Relaxed structures: Fe(110) on ZnO(10−10) (wurtzite structure)

The metal film is strained to fit the substrate, and the learned potential PET-MAD placed it. DFT then relaxed the substrate's upper half and the film's two nearest planes, with the rest of the film rigid.

The interface (60 Fe, 30 O and 30 Zn atoms), relaxed in r2SCAN+rVV10:
120
Lattice="3.2252 5.1955 0 -12.9007 5.1955 0 0 0 25.2359" pbc="T T F"
O -3.225 1.986 5.5
O 0 1.986 5.5
O -9.675 7.181 5.5
O -6.45 7.181 5.5
O -3.225 7.181 5.5
Zn -0.003 0.167 5.771
Zn -9.678 5.362 5.771
Zn -6.453 5.362 5.771
Zn -3.228 5.362 5.771
Zn -0.003 5.362 5.771
Zn -4.837 2.583 6.318
Zn -1.612 2.583 6.318
Zn -11.287 7.779 6.318
Zn -8.062 7.779 6.318
Zn -4.837 7.779 6.318
O -11.291 4.55 6.381
O -8.066 4.55 6.381
O -4.84 4.55 6.381
O -1.615 4.55 6.381
O 1.61 4.55 6.381
O -4.838 1.973 8.28
O -1.613 1.973 8.28
Zn -11.288 5.197 8.28
Zn -8.063 5.197 8.28
Zn -4.838 5.197 8.28
Zn -1.613 5.197 8.28
Zn 1.613 5.197 8.28
O -11.288 7.169 8.28
O -8.063 7.169 8.28
O -4.838 7.169 8.28
Zn -3.227 2.594 9.163
Zn 0.001 2.58 9.184
O -9.686 4.57 9.195
O -6.445 4.575 9.186
Zn -9.672 7.797 9.155
Zn -6.453 7.789 9.17
Zn -3.225 7.791 9.175
O -9.679 9.775 9.239
O -3.211 4.578 9.251
O -0.011 4.568 9.256
O -3.244 1.924 10.997
O -0.03 1.927 11.032
Zn -6.435 5.244 11.037
O -9.682 7.112 10.983
O -6.468 7.211 11.037
O -3.178 7.174 11.028
Zn -9.735 5.138 11.078
Zn 3.184 5.144 11.141
Zn -3.173 5.213 11.119
Zn -0.04 5.131 11.151
O -8.054 4.566 11.917
Zn -4.807 2.545 12.049
O -4.827 4.629 12.023
Zn -11.261 7.593 12.017
Zn -4.814 7.731 12.016
Zn -1.67 2.351 12.058
O 1.569 4.478 12.114
Zn -8.116 7.637 12.067
O -8.096 9.723 12.173
O -1.615 4.712 12.409
Fe -7.765 4.743 13.84
Fe -5.364 5.143 13.885
Fe 1.332 3.854 14.048
Fe -10.114 4.411 14.015
Fe -9.2 9.335 14.037
Fe -3.012 5.54 14.066
Fe -0.683 5.921 14.058
Fe -1.506 1.075 14.23
Fe 0.853 1.433 14.223
Fe -3.421 3.054 14.207
Fe -1.043 3.471 14.158
Fe -9.643 6.895 14.185
Fe -5.848 2.732 14.293
Fe -7.254 7.135 14.308
Fe -4.946 7.529 14.422
Fe -2.469 2.063 16.215
Fe -0.106 2.424 16.213
Fe -6.804 3.786 16.196
Fe -4.428 4.126 16.166
Fe -2.045 4.488 16.174
Fe 0.328 4.838 16.165
Fe 2.702 5.165 16.181
Fe -11.054 5.511 16.167
Fe -8.685 5.846 16.162
Fe -6.312 6.155 16.211
Fe -3.942 6.506 16.244
Fe -1.593 6.889 16.209
Fe -10.647 7.952 16.172
Fe -8.299 8.294 16.184
Fe -5.948 8.656 16.219
Fe -1.518 1 18.236
Fe -5.818 2.732 18.236
Fe -3.453 3.079 18.236
Fe -1.088 3.425 18.236
Fe 1.277 3.771 18.236
Fe -10.118 4.464 18.236
Fe -7.753 4.81 18.236
Fe -5.388 5.157 18.236
Fe -3.023 5.503 18.236
Fe -0.658 5.849 18.236
Fe -12.054 6.542 18.236
Fe -9.688 6.888 18.236
Fe -7.323 7.235 18.236
Fe -4.958 7.581 18.236
Fe -9.258 9.313 18.236
Fe -2.486 2.039 20.254
Fe -0.12 2.386 20.254
Fe -6.786 3.771 20.254
Fe -4.421 4.118 20.254
Fe -2.056 4.464 20.254
Fe 0.31 4.81 20.254
Fe 2.675 5.157 20.254
Fe -11.086 5.503 20.254
Fe -8.721 5.849 20.254
Fe -6.356 6.196 20.254
Fe -3.991 6.542 20.254
Fe -1.626 6.888 20.254
Fe -10.656 7.928 20.254
Fe -8.291 8.274 20.254
Fe -5.926 8.62 20.254

The substrate's slab alone (30 O and 30 Zn atoms), relaxed in r2SCAN+rVV10:
60
Lattice="3.2252 5.1955 0 -12.9007 5.1955 0 0 0 25.2359" pbc="T T F"
O -3.225 1.986 5.5
O 0 1.986 5.5
O -9.675 7.181 5.5
O -6.45 7.181 5.5
O -3.225 7.181 5.5
Zn -0.003 0.167 5.771
Zn -9.678 5.362 5.771
Zn -6.453 5.362 5.771
Zn -3.228 5.362 5.771
Zn -0.003 5.362 5.771
Zn -4.837 2.583 6.318
Zn -1.612 2.583 6.318
Zn -11.287 7.779 6.318
Zn -8.062 7.779 6.318
Zn -4.837 7.779 6.318
O -11.291 4.55 6.381
O -8.066 4.55 6.381
O -4.84 4.55 6.381
O -1.615 4.55 6.381
O 1.61 4.55 6.381
O -4.838 1.973 8.28
O -1.613 1.973 8.28
Zn -11.288 5.197 8.28
Zn -8.063 5.197 8.28
Zn -4.838 5.197 8.28
Zn -1.613 5.197 8.28
Zn 1.613 5.197 8.28
O -11.288 7.169 8.28
O -8.063 7.169 8.28
O -4.838 7.169 8.28
Zn -6.451 2.618 9.129
Zn -3.226 2.618 9.129
Zn -0.001 2.618 9.129
Zn -9.677 7.813 9.129
Zn -6.451 7.813 9.129
O -9.676 4.583 9.18
O -6.451 4.583 9.18
O -3.226 4.583 9.18
O -0.001 4.583 9.18
O -9.676 9.778 9.18
O -3.225 1.987 11.044
O 0 1.987 11.044
O -9.675 7.182 11.044
O -6.45 7.182 11.044
O -3.225 7.182 11.044
Zn -0.001 0.02 11.136
Zn -9.676 5.216 11.136
Zn -6.451 5.216 11.136
Zn -3.226 5.216 11.136
Zn -0.001 5.216 11.136
Zn -4.838 2.797 11.659
Zn -1.612 2.797 11.659
Zn 1.613 2.797 11.659
Zn -8.063 7.993 11.659
Zn -4.838 7.993 11.659
O -11.289 4.617 11.955
O -8.064 4.617 11.955
O -4.838 4.617 11.955
O -1.613 4.617 11.955
O 1.612 4.617 11.955

The strained film alone (60 Fe atoms), relaxed in r2SCAN+rVV10:
60
Lattice="3.2252 5.1955 0 -12.9007 5.1955 0 0 0 25.2359" pbc="T T F"
Fe -1.062 1.332 14.218
Fe -5.362 3.064 14.218
Fe -2.997 3.41 14.218
Fe -0.632 3.756 14.218
Fe 1.733 4.103 14.218
Fe -9.662 4.795 14.218
Fe -7.297 5.142 14.218
Fe -4.932 5.488 14.218
Fe -2.567 5.835 14.218
Fe -0.202 6.181 14.218
Fe -11.598 6.874 14.218
Fe -9.232 7.22 14.218
Fe -6.867 7.566 14.218
Fe -4.502 7.913 14.218
Fe -8.802 9.645 14.218
Fe -0.093 0.29 16.238
Fe -4.394 2.022 16.238
Fe -2.029 2.369 16.238
Fe 0.337 2.715 16.238
Fe -8.694 3.754 16.238
Fe -6.329 4.101 16.238
Fe -3.964 4.447 16.238
Fe -1.599 4.793 16.238
Fe 0.767 5.14 16.238
Fe -10.629 5.832 16.238
Fe -8.264 6.179 16.238
Fe -5.899 6.525 16.238
Fe -3.534 6.871 16.238
Fe -10.199 8.257 16.238
Fe -7.834 8.603 16.238
Fe -1.049 1.338 18.278
Fe -5.349 3.07 18.278
Fe -2.984 3.416 18.278
Fe -0.619 3.762 18.278
Fe 1.747 4.109 18.278
Fe -9.649 4.801 18.278
Fe -7.284 5.148 18.278
Fe -4.919 5.494 18.278
Fe -2.554 5.841 18.278
Fe -0.189 6.187 18.278
Fe -11.584 6.88 18.278
Fe -9.219 7.226 18.278
Fe -6.854 7.572 18.278
Fe -4.489 7.919 18.278
Fe -8.789 9.651 18.278
Fe -0.081 0.299 20.297
Fe -4.381 2.031 20.297
Fe -2.016 2.377 20.297
Fe 0.349 2.723 20.297
Fe -8.681 3.762 20.297
Fe -6.316 4.109 20.297
Fe -3.951 4.455 20.297
Fe -1.586 4.801 20.297
Fe 0.779 5.148 20.297
Fe -10.617 5.841 20.297
Fe -8.251 6.187 20.297
Fe -5.886 6.533 20.297
Fe -3.521 6.88 20.297
Fe -10.187 8.265 20.297
Fe -7.821 8.611 20.297
